Relaxed structures from a DFT study of CH3 on N's site in free-standing monolayer h-BN

They can include metastable forms and reference structures, such as a clean host or a free molecule. Learned potentials proposed many of the starting structures, and made any amorphous part.

A slab (B81CH3N80, charge +1, net moment 1 μB), relaxed in HSE06:
165
Lattice="22.4557 0 0 -11.2278 19.4472 0 0 0 16" pbc="T T F"
H 20.183 1.528 6.303
B 1.329 2.222 7.169
N 20.013 1.44 7.312
N 1.258 3.624 7.291
N 3.749 3.606 7.334
B 2.52 4.346 7.328
N 2.486 1.441 7.367
N 4.988 1.446 7.441
N 7.485 1.444 7.446
B 3.755 2.168 7.381
B 6.243 2.166 7.425
B 8.735 2.164 7.439
N 6.243 3.604 7.39
N 8.737 3.603 7.422
B 5.003 4.329 7.358
B 7.493 4.325 7.399
B 9.985 4.324 7.432
N 0.01 5.767 7.441
N 2.506 5.774 7.361
N 4.998 5.766 7.356
N 7.492 5.764 7.387
N 9.986 5.763 7.425
B 1.26 6.495 7.391
B 3.758 6.494 7.36
B 6.248 6.487 7.371
B 8.74 6.484 7.405
B 11.232 6.484 7.444
N 1.254 7.928 7.395
N 3.75 7.929 7.368
N 6.245 7.925 7.374
N 8.739 7.923 7.405
N 11.234 7.923 7.446
B 0.006 8.65 7.428
B 4.999 8.648 7.372
B 7.493 8.644 7.391
B 9.986 8.643 7.429
B 2.504 8.65 7.382
N 0.003 10.086 7.429
N 2.499 10.087 7.39
N 4.995 10.086 7.38
N 7.491 10.083 7.399
N 9.986 10.083 7.438
B 1.251 10.808 7.411
B 3.748 10.806 7.387
B 6.243 10.802 7.393
B 8.738 10.8 7.424
N 1.25 12.247 7.418
N 3.745 12.245 7.397
N 6.241 12.243 7.403
N 8.737 12.241 7.438
B 0.001 12.968 7.439
B 2.497 12.966 7.41
B 4.993 12.961 7.404
B 7.488 12.956 7.426
N 0.001 14.409 7.445
N 2.497 14.407 7.419
N 4.992 14.403 7.415
N 7.487 14.398 7.441
B 1.248 15.127 7.434
B 3.744 15.123 7.42
B 6.238 15.113 7.433
N 1.25 16.569 7.441
N 3.747 16.567 7.429
N 6.239 16.56 7.446
B 2.495 17.287 7.438
B 4.99 17.279 7.438
N 2.501 18.73 7.448
N 4.999 18.728 7.443
B 4.984 0.005 7.495
B 7.483 0.004 7.47
B 9.98 0.003 7.459
B 12.475 0.002 7.455
B 14.969 0.001 7.454
N 9.983 1.443 7.451
N 12.48 1.443 7.461
N 14.977 1.442 7.473
N 17.477 1.441 7.471
B 11.229 2.163 7.454
B 13.721 2.164 7.471
B 16.209 2.167 7.487
B 18.674 2.19 7.466
N 11.233 3.603 7.45
N 13.729 3.603 7.478
N 16.226 3.602 7.503
N 18.725 3.599 7.522
B -2.474 4.325 7.528
B 0.02 4.34 7.456
B 12.477 4.325 7.464
B 14.969 4.327 7.493
B 17.461 4.332 7.517
N -2.482 5.752 7.488
N 12.481 5.763 7.463
N 14.977 5.762 7.495
N 17.473 5.761 7.512
B -3.736 6.484 7.495
B -1.237 6.49 7.47
B 13.725 6.485 7.48
B 16.22 6.487 7.503
N -3.735 7.919 7.488
N -1.242 7.923 7.459
N 13.729 7.923 7.481
N 16.224 7.922 7.498
B -4.986 8.645 7.495
B -2.49 8.647 7.473
B 12.48 8.644 7.468
B 14.974 8.645 7.493
N -4.986 10.083 7.496
N -2.492 10.084 7.47
N 12.481 10.083 7.477
N 14.975 10.084 7.499
B -6.235 10.806 7.505
B -3.74 10.807 7.487
B -1.245 10.808 7.452
B 11.233 10.801 7.467
B 13.727 10.804 7.497
N -6.236 12.247 7.516
N -3.742 12.247 7.493
N -1.246 12.247 7.456
N 11.232 12.242 7.488
N 13.726 12.245 7.516
B -7.484 12.968 7.528
B -4.989 12.969 7.512
B -2.494 12.969 7.478
B 9.985 12.956 7.476
B 12.479 12.961 7.519
N -4.992 14.411 7.523
N -2.496 14.409 7.483
N 9.983 14.4 7.504
B -6.239 15.131 7.546
B -3.744 15.13 7.505
B -1.248 15.129 7.465
B 8.734 15.106 7.479
N -3.746 16.572 7.505
N -1.248 16.57 7.467
N 8.732 16.553 7.5
B -4.993 17.291 7.522
B -2.497 17.29 7.481
B 0 17.289 7.454
B 7.484 17.259 7.479
N -4.998 18.733 7.496
N -2.497 18.731 7.471
N 0.002 18.73 7.456
N 7.492 18.717 7.475
B 6.235 19.438 7.454
B 8.741 19.369 7.54
B 2.479 0.005 7.586
N -1.217 3.592 7.614
N -7.488 14.412 7.55
N 12.477 14.404 7.555
B -8.734 15.129 7.57
B 11.231 15.114 7.562
N -8.742 16.578 7.604
N -6.245 16.575 7.558
N 11.228 16.559 7.63
B -7.49 17.293 7.587
B 9.979 17.251 7.596
N -7.502 18.739 7.564
B 12.469 17.293 7.668
N 9.973 18.699 7.694
N -10.001 18.748 7.794
B -1.203 2.192 7.898
B 11.196 19.398 8.057
C -0.321 1.309 8.841
H 0.536 1.823 9.273
H 21.498 1.009 9.697

A slab (B81CH3N80), relaxed in HSE06:
165
Lattice="22.4557 0 0 -11.2278 19.4472 0 0 0 16" pbc="T T F"
H 0.731 1.862 6.488
B 19.962 0.001 7.125
N 19.928 1.455 7.148
N 7.489 18.729 7.14
N 9.977 18.691 7.148
B 14.971 0.003 7.222
B 17.464 0.003 7.171
C 0 1.44 7.164
N 14.966 1.443 7.241
N 17.451 1.445 7.202
B 16.208 2.167 7.241
B 18.686 2.174 7.22
B 21.134 2.214 7.216
N 4.993 14.406 7.242
N 7.486 14.4 7.24
B 3.746 15.127 7.243
B 6.24 15.124 7.221
B 8.733 15.113 7.24
N 3.746 16.568 7.222
N 6.24 16.566 7.188
N 8.73 16.551 7.201
B 2.498 17.288 7.243
B 4.992 17.287 7.195
B 7.487 17.283 7.171
B 9.978 17.256 7.219
N 2.498 18.729 7.243
N 4.992 18.729 7.188
B 11.237 19.356 7.216
B 9.986 0.003 7.338
B 12.478 0.002 7.277
N 9.987 1.443 7.349
N 12.477 1.443 7.289
B 11.231 2.164 7.325
B 13.721 2.165 7.276
N 11.232 3.604 7.338
N 13.724 3.605 7.298
N 16.215 3.607 7.281
N 18.708 3.612 7.304
B 12.477 4.325 7.325
B 14.969 4.327 7.303
B 17.461 4.331 7.314
N 12.479 5.766 7.34
N 14.972 5.767 7.331
B 13.725 6.486 7.341
N 4.996 10.088 7.348
N 7.49 10.085 7.336
N 9.985 10.085 7.339
B 3.748 10.807 7.337
B 6.242 10.805 7.323
B 8.737 10.803 7.323
B 11.233 10.803 7.34
N -1.242 12.248 7.347
N 1.252 12.248 7.324
N 3.747 12.247 7.3
N 6.241 12.244 7.287
N 8.737 12.243 7.296
N 11.233 12.243 7.33
B 0.005 12.968 7.326
B 2.499 12.967 7.297
B 4.994 12.965 7.275
B 7.488 12.961 7.274
B 9.985 12.96 7.301
B 12.481 12.962 7.35
N -2.489 14.408 7.347
N 0.005 14.408 7.309
N 2.499 14.408 7.271
N 9.984 14.4 7.279
B -1.242 15.128 7.326
B 1.252 15.128 7.282
B 11.234 15.116 7.312
N -1.242 16.568 7.324
N 1.252 16.568 7.271
N 11.235 16.556 7.303
B 0.004 17.289 7.298
N 0.005 18.729 7.301
B 7.494 0.003 7.415
N 7.498 1.443 7.431
B 8.741 2.164 7.395
N 8.74 3.605 7.404
B -2.503 4.342 7.403
B 9.985 4.325 7.371
N -2.497 5.776 7.436
N 7.494 5.767 7.436
N 9.986 5.765 7.373
N 17.465 5.77 7.357
B -3.743 6.493 7.395
B 8.739 6.485 7.394
B 11.232 6.485 7.356
B 16.219 6.489 7.351
N -3.74 7.931 7.392
N -1.241 7.927 7.421
N 1.254 7.93 7.448
N 3.751 7.932 7.431
N 6.245 7.927 7.403
N 8.739 7.926 7.373
N 11.233 7.925 7.355
N 13.727 7.926 7.353
N 16.221 7.928 7.365
B -4.987 8.649 7.377
B -2.489 8.647 7.397
B 0.007 8.648 7.416
B 2.502 8.648 7.415
B 4.998 8.648 7.394
B 7.491 8.645 7.37
B 9.985 8.645 7.355
B 12.48 8.645 7.353
B 14.974 8.647 7.361
N -4.985 10.088 7.374
N -2.489 10.087 7.379
N 0.005 10.088 7.377
N 2.501 10.088 7.366
N 12.48 10.085 7.352
N 14.976 10.086 7.366
B -6.233 10.807 7.371
B -3.737 10.807 7.373
B -1.242 10.808 7.368
B 1.253 10.807 7.356
B 13.728 10.805 7.361
N -6.231 12.246 7.374
N -3.737 12.248 7.366
N 13.729 12.244 7.364
B -7.478 12.964 7.376
B -4.984 12.968 7.373
B -2.489 12.968 7.353
N -7.477 14.403 7.391
N -4.984 14.408 7.378
N 12.482 14.401 7.356
B -8.724 15.119 7.394
B -6.231 15.128 7.396
B -3.736 15.128 7.367
N -8.722 16.557 7.435
N -6.231 16.569 7.42
N -3.736 16.568 7.377
B -9.967 17.269 7.402
B -4.983 17.289 7.415
B -2.489 17.289 7.356
N -4.98 18.728 7.447
N -2.488 18.729 7.366
B 5.002 0.004 7.519
B 6.254 2.166 7.503
N -1.258 3.622 7.455
N 6.25 3.607 7.52
B 7.493 4.326 7.453
N 0.008 5.767 7.527
N 5.002 5.77 7.52
B -1.24 6.486 7.457
B 1.257 6.491 7.519
B 3.756 6.494 7.502
B 6.246 6.487 7.452
B -7.478 17.29 7.456
N -9.968 18.707 7.455
N -7.477 18.731 7.527
B 2.509 0.015 7.635
N 5.015 1.443 7.56
B 0.02 4.325 7.636
B 5.002 4.328 7.593
N 2.51 5.782 7.56
B 3.779 2.161 7.729
N 3.765 3.614 7.735
B 2.514 4.352 7.729
N 2.56 1.433 7.888
N 1.274 3.661 7.888
H 0.209 1.561 8.276
B 1.429 2.265 8.357
H 1.077 2.062 9.512

A slab (B81CH3N80), relaxed in HSE06:
165
Lattice="22.4557 0 0 -11.2278 19.4472 0 0 0 16" pbc="T T F"
H 20.46 1.706 6.496
B 9.982 0.002 7.444
B 12.479 0.002 7.427
B 14.975 0.004 7.437
N 9.982 1.442 7.446
N 12.479 1.442 7.429
N 14.975 1.444 7.448
N 19.998 1.456 7.368
B 11.229 2.162 7.432
B 13.724 2.164 7.434
N 11.229 3.602 7.423
N 13.725 3.603 7.424
B 9.979 4.322 7.43
B 12.475 4.323 7.414
B 14.971 4.326 7.43
N 9.98 5.761 7.413
N 12.476 5.762 7.397
N 14.972 5.764 7.413
B 8.731 6.481 7.423
B 11.227 6.482 7.394
B 13.724 6.484 7.395
B 16.22 6.486 7.422
N -3.741 7.929 7.427
N 6.237 7.921 7.441
N 8.732 7.921 7.4
N 11.228 7.922 7.379
N 13.724 7.923 7.379
N 16.22 7.926 7.397
B -4.987 8.647 7.402
B -2.491 8.646 7.439
B 4.988 8.641 7.445
B 7.484 8.64 7.408
B 9.98 8.641 7.382
B 12.476 8.642 7.373
B 14.972 8.644 7.381
N -4.988 10.087 7.389
N -2.492 10.088 7.411
N 0.002 10.087 7.433
N 2.496 10.083 7.433
N 4.99 10.082 7.413
N 7.485 10.081 7.389
N 9.981 10.081 7.372
N 12.477 10.082 7.368
N 14.973 10.085 7.375
B -6.235 10.806 7.383
B -3.739 10.807 7.397
B -1.245 10.807 7.415
B 1.249 10.805 7.422
B 3.742 10.802 7.413
B 6.237 10.8 7.395
B 8.733 10.8 7.377
B 11.229 10.801 7.371
B 13.725 10.803 7.374
N -6.235 12.246 7.392
N -3.74 12.248 7.396
N -1.245 12.248 7.402
N 1.25 12.247 7.403
N 3.744 12.244 7.397
N 6.238 12.242 7.386
N 8.734 12.241 7.378
N 11.23 12.241 7.381
N 13.726 12.243 7.387
B -7.482 12.965 7.402
B -4.988 12.968 7.402
B -2.492 12.968 7.402
B 0.003 12.967 7.401
B 2.497 12.966 7.398
B 4.991 12.963 7.392
B 7.486 12.959 7.386
B 9.982 12.959 7.388
B 12.478 12.961 7.397
N -7.482 14.405 7.433
N -4.988 14.408 7.424
N -2.492 14.409 7.41
N 0.004 14.409 7.4
N 2.499 14.408 7.396
N 4.993 14.405 7.396
N 7.487 14.401 7.398
N 9.983 14.4 7.411
N 12.479 14.401 7.431
B -3.74 15.129 7.429
B -1.245 15.129 7.41
B 1.251 15.128 7.401
B 3.746 15.127 7.401
B 6.24 15.121 7.407
B 8.735 15.116 7.415
B 11.232 15.118 7.449
N -1.244 16.569 7.422
N 1.253 16.57 7.407
N 3.749 16.57 7.411
N 6.243 16.565 7.429
N 8.736 16.558 7.444
B -2.493 17.289 7.446
B 0.003 17.289 7.419
B 2.5 17.289 7.414
B 4.996 17.287 7.426
N 0.004 18.73 7.427
N 2.502 18.73 7.424
N 5.001 18.732 7.438
B 7.485 0.002 7.498
B 17.473 0.003 7.457
N 7.486 1.442 7.505
N 17.474 1.448 7.473
B 8.733 2.161 7.47
B 16.217 2.169 7.466
B 18.695 2.191 7.474
N 6.237 3.602 7.54
N 8.733 3.601 7.46
N 16.221 3.605 7.457
N 18.716 3.61 7.54
B 7.483 4.321 7.486
B 17.467 4.331 7.487
N -2.496 5.776 7.537
N 4.989 5.762 7.536
N 7.485 5.761 7.461
N 17.466 5.768 7.461
B -3.738 6.489 7.468
B 3.739 6.481 7.543
B 6.235 6.48 7.478
N -1.245 7.928 7.485
N 1.247 7.922 7.507
N 3.742 7.922 7.484
B 0.002 8.645 7.475
B 2.493 8.641 7.474
B -8.729 15.123 7.458
B -6.236 15.128 7.45
N -8.729 16.562 7.52
N -6.237 16.569 7.497
N -3.741 16.569 7.455
N 11.232 16.556 7.512
B -4.989 17.289 7.495
B 7.491 17.276 7.456
B 9.986 17.268 7.509
N -4.991 18.729 7.528
N -2.493 18.729 7.46
N 7.497 18.726 7.475
B 8.75 19.411 7.498
B 4.989 0.002 7.595
N 4.992 1.442 7.613
B 6.237 2.162 7.552
B 4.987 4.322 7.582
N -0.003 5.761 7.641
N 2.495 5.764 7.614
B -1.243 6.486 7.558
B 1.242 6.479 7.588
B -9.975 17.279 7.575
B -7.485 17.289 7.551
N -7.489 18.729 7.633
N 9.985 18.71 7.592
B 2.492 0.003 7.746
B 3.744 2.163 7.7
N 3.743 3.604 7.675
B -2.477 4.34 7.669
B 2.491 4.325 7.716
N -9.982 18.709 7.726
N 2.502 1.446 7.821
B -0.022 4.317 7.825
N -1.274 3.635 7.921
N 1.252 3.611 7.871
B 11.225 19.411 7.89
B 1.264 2.179 8.022
C -0.016 1.404 8.45
B 21.059 2.206 8.449
H 0.24 1.181 9.504
H 20.436 2.158 9.499

A slab (B81CH3N80, charge -1, net moment 1 μB), relaxed in HSE06:
165
Lattice="22.4557 0 0 -11.2278 19.4472 0 0 0 16" pbc="T T F"
N -4.991 10.083 6.75
N -2.497 10.082 6.737
N -0.003 10.082 6.731
N 2.491 10.083 6.734
N 4.986 10.084 6.749
B -3.743 10.802 6.732
B -1.249 10.801 6.718
B 1.244 10.8 6.716
B 3.737 10.802 6.728
N -3.746 12.246 6.717
N -1.251 12.245 6.694
N 1.244 12.245 6.691
N 3.739 12.246 6.709
N 6.234 12.246 6.743
B -4.993 12.969 6.738
B -2.498 12.966 6.704
B -0.003 12.964 6.689
B 2.492 12.965 6.697
B 4.987 12.967 6.728
N -2.499 14.407 6.708
N -0.003 14.406 6.689
N 2.492 14.407 6.7
N 4.988 14.408 6.74
B -3.748 15.13 6.74
B -1.252 15.127 6.703
B 1.244 15.127 6.699
B 3.74 15.128 6.729
N -1.251 16.568 6.72
N 1.245 16.567 6.715
B -0.004 17.288 6.725
B 2.493 17.288 6.743
N -0.003 18.728 6.746
B 7.476 0.002 6.836
B 9.975 0.001 6.771
B 12.473 0.001 6.763
B 14.971 0.001 6.814
N 9.977 1.441 6.792
N 12.473 1.441 6.782
N 14.969 1.441 6.833
B 8.725 2.16 6.831
B 11.224 2.161 6.79
B 13.723 2.16 6.809
N 8.728 3.602 6.842
N 11.225 3.602 6.8
N 13.722 3.601 6.817
B 9.974 4.321 6.817
B 12.474 4.321 6.805
B 14.974 4.32 6.849
N 9.977 5.763 6.813
N 12.473 5.763 6.801
N 14.97 5.762 6.832
B 8.725 6.481 6.824
B 11.224 6.482 6.799
B 13.723 6.481 6.805
B 16.223 6.479 6.842
N -3.742 7.919 6.814
N -1.248 7.918 6.83
N 1.243 7.92 6.831
N 3.738 7.922 6.823
N 6.233 7.922 6.814
N 8.729 7.924 6.799
N 11.225 7.924 6.788
N 13.722 7.924 6.788
N 16.218 7.922 6.798
B -4.987 8.639 6.785
B -2.492 8.636 6.791
B -0.001 8.635 6.796
B 2.488 8.636 6.793
B 4.982 8.639 6.793
B 7.478 8.642 6.791
B 9.976 8.644 6.786
B 12.474 8.644 6.782
B 14.972 8.643 6.782
N 7.481 10.085 6.766
N 9.977 10.086 6.777
N 12.473 10.086 6.777
N 14.969 10.085 6.765
B -6.238 10.805 6.754
B 6.232 10.804 6.75
B 8.728 10.806 6.772
B 11.225 10.808 6.782
B 13.721 10.808 6.774
N -6.241 12.247 6.751
N 8.729 12.248 6.778
N 11.225 12.248 6.798
N 13.72 12.248 6.785
B -7.488 12.972 6.781
B 7.482 12.969 6.771
B 9.977 12.971 6.808
B 12.472 12.973 6.813
N -7.49 14.411 6.813
N -4.995 14.41 6.753
N 7.482 14.409 6.799
B -6.244 15.136 6.803
B 6.236 15.132 6.789
N -6.244 16.573 6.849
N -3.747 16.569 6.765
N 3.74 16.568 6.753
N 6.236 16.57 6.833
B -4.998 17.294 6.827
B -2.501 17.289 6.753
B 4.99 17.29 6.812
N -2.499 18.728 6.779
N 2.493 18.728 6.766
N 4.988 18.728 6.849
N 7.482 1.441 6.863
B 6.227 2.16 6.949
B 16.221 2.16 6.901
N 16.218 3.601 6.906
B 7.474 4.319 6.889
N 4.985 5.762 6.945
N 7.481 5.763 6.865
N 17.466 5.76 6.903
B -3.734 6.474 6.896
B 3.731 6.475 6.919
B 6.226 6.477 6.873
N 9.977 14.41 6.854
N 12.472 14.41 6.863
B -8.737 15.138 6.877
B 8.73 15.133 6.861
B 11.225 15.137 6.908
N 8.728 16.568 6.939
B 7.485 17.296 6.931
N -4.995 18.729 6.87
B 4.979 0.007 6.983
B 17.467 0.003 6.951
N 4.992 1.442 7.027
N 17.461 1.44 6.974
N 6.234 3.602 6.963
B 4.972 4.315 7.042
B 17.474 4.316 6.973
N -2.495 5.759 6.98
N -0.002 5.758 7.044
N 2.492 5.765 6.998
B -1.24 6.47 6.951
B 1.241 6.471 6.956
N -8.737 16.571 6.962
N 11.223 16.568 7.018
B -7.493 17.305 6.951
N -7.492 18.734 7.045
N 7.483 18.73 7.023
B 18.714 2.155 7.143
N 18.709 3.602 7.115
B -9.983 17.299 7.085
B 9.975 17.293 7.059
B 19.954 0.013 7.228
B 3.734 2.151 7.242
N 3.745 3.606 7.211
B -2.481 4.317 7.163
B 2.473 4.322 7.222
N 9.97 18.715 7.248
B 2.494 0.034 7.285
B 0.016 4.312 7.318
N -9.984 18.716 7.296
N 19.93 1.439 7.361
N -1.261 3.621 7.417
N 2.535 1.434 7.475
N 1.254 3.64 7.454
B 11.217 19.406 7.509
B 21.114 2.209 7.865
B 1.398 2.265 8.147
C 0.028 1.361 8.181
H 0.07 0.98 9.215
H 21.036 2.222 9.171
H 1.749 2.491 9.311

A slab (B81CH3N80, charge -1, net moment 1 μB), relaxed in HSE06:
165
Lattice="22.4557 0 0 -11.2278 19.4472 0 0 0 16" pbc="T T F"
H 0.413 1.678 6.261
B 1.319 2.202 6.844
N 2.503 1.443 7.14
N 1.253 3.607 7.141
B 3.75 2.163 7.236
N 3.748 3.604 7.224
B 2.501 4.327 7.237
N 4.992 1.444 7.321
B 6.24 2.163 7.332
N 6.241 3.603 7.317
B 4.995 4.324 7.286
B 7.488 4.323 7.344
N 2.499 5.762 7.322
N 4.993 5.764 7.318
N 7.488 5.764 7.35
B 3.746 6.483 7.333
B 6.241 6.484 7.344
B 2.478 0.017 7.396
B 4.983 0.004 7.35
B 7.482 0.001 7.368
B 9.979 0 7.394
B 12.474 -0.001 7.432
N 7.486 1.442 7.358
N 9.98 1.441 7.389
N 12.475 1.44 7.429
B 8.734 2.162 7.37
B 11.228 2.161 7.406
N 8.735 3.602 7.365
N 11.23 3.602 7.402
N 13.725 3.601 7.444
B 0.005 4.298 7.397
B 9.983 4.322 7.383
B 12.478 4.322 7.419
N 0.003 5.745 7.394
N 9.983 5.763 7.383
N 12.478 5.762 7.413
N 14.973 5.761 7.446
B -1.242 6.47 7.435
B 1.247 6.475 7.351
B 8.736 6.484 7.371
B 11.23 6.483 7.399
B 13.726 6.482 7.425
B 16.222 6.48 7.45
N -3.739 7.915 7.43
N -1.245 7.913 7.416
N 1.247 7.916 7.367
N 3.744 7.923 7.358
N 6.24 7.924 7.365
N 8.735 7.925 7.382
N 11.23 7.924 7.401
N 13.725 7.923 7.417
N 16.221 7.921 7.428
B -4.987 8.639 7.424
B -2.492 8.636 7.418
B 0 8.637 7.392
B 2.495 8.64 7.368
B 4.991 8.644 7.37
B 7.487 8.645 7.382
B 9.982 8.645 7.398
B 12.478 8.644 7.411
B 14.973 8.643 7.42
N -4.989 10.081 7.413
N -2.495 10.079 7.407
N -0.001 10.079 7.393
N 2.494 10.081 7.384
N 4.99 10.084 7.389
N 7.486 10.085 7.401
N 9.982 10.086 7.412
N 12.477 10.086 7.416
N 14.972 10.084 7.415
B -6.237 10.804 7.413
B -3.742 10.802 7.408
B -1.248 10.8 7.4
B 1.246 10.801 7.392
B 3.742 10.802 7.394
B 6.238 10.804 7.405
B 8.734 10.806 7.417
B 11.229 10.807 7.423
B 13.724 10.806 7.419
N -6.239 12.247 7.412
N -3.744 12.243 7.404
N -1.249 12.242 7.4
N 1.246 12.242 7.401
N 3.741 12.243 7.412
N 6.237 12.245 7.428
N 8.733 12.246 7.442
N 11.228 12.248 7.444
N 13.722 12.248 7.427
B -7.487 12.97 7.422
B -4.992 12.966 7.407
B -2.497 12.964 7.401
B -0.002 12.963 7.402
B 2.493 12.963 7.413
B 4.989 12.964 7.431
B 12.475 12.969 7.447
N -7.49 14.412 7.428
N -4.994 14.408 7.406
N -2.498 14.405 7.4
N -0.003 14.404 7.407
N 2.493 14.404 7.427
B -6.242 15.131 7.417
B -3.746 15.127 7.4
B -1.25 15.125 7.402
B 1.245 15.124 7.42
N -6.245 16.573 7.415
N -3.747 16.568 7.393
N -1.251 16.566 7.401
N 1.245 16.565 7.427
B -7.493 17.297 7.433
B -4.995 17.29 7.391
B -2.498 17.287 7.392
B -0.002 17.286 7.413
N -7.499 18.738 7.392
N -4.996 18.73 7.367
N -2.498 18.728 7.384
N -0.002 18.726 7.412
B 14.969 -0.001 7.494
N 14.969 1.439 7.489
B 13.723 2.16 7.453
B 16.216 2.159 7.526
N 16.221 3.599 7.507
B 14.973 4.32 7.464
B 17.47 4.318 7.527
N -2.488 5.747 7.472
N 17.47 5.758 7.477
B -3.736 6.473 7.459
B 7.484 12.965 7.451
B 9.981 12.968 7.462
N 4.989 14.405 7.457
N 7.483 14.405 7.487
N 9.98 14.408 7.504
N 12.474 14.411 7.474
B -8.738 15.136 7.456
B 3.741 15.124 7.452
B 6.236 15.125 7.492
B 8.73 15.125 7.523
B 11.227 15.132 7.524
N -8.742 16.58 7.469
N 3.741 16.565 7.473
N 6.236 16.566 7.535
B 2.493 17.285 7.453
B 4.988 17.285 7.517
N 2.494 18.726 7.458
N 4.989 18.725 7.536
B 17.463 -0.002 7.603
N 17.461 1.438 7.59
N 18.717 3.598 7.604
B -2.482 4.306 7.574
N 8.728 16.563 7.588
N 11.227 16.572 7.601
B -9.987 17.306 7.571
B 7.483 17.285 7.602
B 18.706 2.158 7.666
N -1.227 3.579 7.668
B 9.974 17.282 7.663
N 7.484 18.726 7.675
N -9.989 18.756 7.665
N 19.942 1.445 7.845
N 9.974 18.708 7.843
B 8.727 19.444 7.815
B 21.172 2.179 8.049
B 11.226 19.407 8.048
C -0.149 1.354 8.772
H 0.768 1.884 9.009
H -0.606 1.089 9.739

A slab (B81CH3N80, charge -2), relaxed in HSE06:
165
Lattice="22.4557 0 0 -11.2278 19.4472 0 0 0 16" pbc="T T F"
H 0.859 1.933 6.135
C -0.07 1.398 6.291
B -0.001 0.031 6.844
B -1.22 2.143 6.84
B 19.967 0.003 7.133
N 19.947 1.432 7.093
N 9.967 18.718 7.098
B 18.735 2.144 7.211
N -1.221 3.582 7.248
N 18.722 3.596 7.229
N 11.227 16.576 7.246
B 9.977 17.313 7.225
N 7.473 18.719 7.248
N 17.46 1.433 7.29
B 16.227 2.153 7.331
N 16.222 3.597 7.326
B -2.45 4.289 7.287
B 17.489 4.307 7.297
N 17.472 5.756 7.342
B 11.227 15.153 7.319
N 8.724 16.565 7.308
B -9.985 17.341 7.298
B 7.484 17.291 7.31
N -9.984 18.758 7.253
B 6.241 19.443 7.299
N 12.473 1.438 7.441
N 14.967 1.436 7.376
B 13.725 2.156 7.407
N 13.724 3.599 7.404
B 12.477 4.317 7.442
B 14.981 4.314 7.369
N -2.484 5.75 7.387
N 12.476 5.761 7.443
N 14.974 5.759 7.377
B -3.722 6.463 7.374
B -1.228 6.455 7.434
B 13.729 6.478 7.411
B 16.231 6.473 7.368
N -3.737 7.916 7.396
N -1.242 7.915 7.435
N 13.725 7.922 7.415
N 16.222 7.92 7.387
B -4.98 8.635 7.395
B -2.485 8.63 7.417
B 12.477 8.644 7.437
B 14.976 8.641 7.402
N -4.988 10.081 7.404
N -2.493 10.08 7.426
N 12.476 10.086 7.426
N 14.972 10.084 7.405
B -6.235 10.805 7.405
B -3.739 10.8 7.417
B -1.247 10.798 7.446
B 11.227 10.811 7.432
B 13.724 10.81 7.41
N -6.238 12.247 7.408
N -3.743 12.244 7.424
N -1.249 12.243 7.449
N 8.731 12.247 7.44
N 11.227 12.249 7.404
N 13.723 12.249 7.401
B -7.487 12.977 7.403
B -4.992 12.969 7.418
B -2.497 12.963 7.438
B 7.483 12.969 7.443
B 9.979 12.978 7.4
B 12.474 12.98 7.388
N -7.488 14.413 7.405
N -4.993 14.408 7.425
N -2.497 14.404 7.444
N 4.984 14.402 7.45
N 7.48 14.405 7.407
N 9.978 14.411 7.355
N 12.474 14.413 7.362
B -6.244 15.14 7.42
B -3.747 15.129 7.44
B 3.739 15.124 7.449
B 6.235 15.128 7.412
B 8.731 15.138 7.358
B -8.739 15.152 7.388
N -8.738 16.581 7.397
N -6.242 16.574 7.434
N 3.735 16.562 7.429
N 6.228 16.561 7.375
B -7.499 17.316 7.437
B 2.492 17.284 7.437
B 4.988 17.285 7.389
N 2.489 18.723 7.425
N 4.981 18.721 7.363
B 1.245 19.445 7.443
B 3.743 19.443 7.389
B 7.474 0.001 7.522
B 9.974 -0.001 7.484
N 9.978 1.439 7.5
B 8.724 2.158 7.544
B 11.225 2.158 7.474
N 11.227 3.6 7.479
B 9.974 4.318 7.525
N 0.007 5.743 7.508
N 9.979 5.761 7.526
B 11.227 6.48 7.48
N 1.247 7.919 7.527
N 8.732 7.923 7.539
N 11.228 7.923 7.47
B 0.002 8.631 7.475
B 2.49 8.633 7.543
B 7.479 8.64 7.548
B 9.978 8.644 7.493
N -0.001 10.081 7.468
N 2.493 10.082 7.514
N 4.988 10.083 7.534
N 7.484 10.084 7.513
N 9.98 10.085 7.467
B 1.245 10.798 7.487
B 3.738 10.799 7.515
B 6.234 10.803 7.51
B 8.73 10.808 7.474
N 1.244 12.242 7.478
N 3.739 12.243 7.493
N 6.234 12.244 7.479
B -0.003 12.961 7.463
B 2.492 12.962 7.48
B 4.987 12.964 7.475
N -0.004 14.403 7.461
N 2.49 14.402 7.467
B -1.252 15.125 7.455
B 1.244 15.123 7.462
N -3.745 16.566 7.456
N -1.251 16.564 7.462
N 1.242 16.563 7.455
B -5 17.294 7.466
B -2.502 17.287 7.469
B -0.005 17.285 7.46
N -7.497 18.741 7.508
N -4.994 18.728 7.514
N -2.498 18.726 7.489
N -0.004 18.724 7.463
B 4.969 0.007 7.565
B 2.45 0.051 7.592
N 7.484 1.439 7.562
B 6.221 2.156 7.638
N 8.73 3.6 7.567
B 0.023 4.256 7.59
B 7.47 4.315 7.631
N 7.483 5.761 7.624
B 1.243 6.46 7.573
B 6.225 6.473 7.641
B 8.726 6.478 7.564
N 3.741 7.922 7.584
N 6.235 7.921 7.589
B 4.983 8.637 7.571
N 4.991 1.44 7.654
N 6.233 3.599 7.695
N 2.495 5.763 7.662
N 4.987 5.759 7.704
B 3.73 6.47 7.65
B 4.962 4.304 7.778
B 3.714 2.131 7.873
N 3.737 3.597 7.916
B 2.455 4.311 7.875
N 2.512 1.409 8.012
N 1.229 3.63 8.011
B 1.415 2.257 8.754
H 0.383 1.662 8.953
H 1.908 2.542 9.865
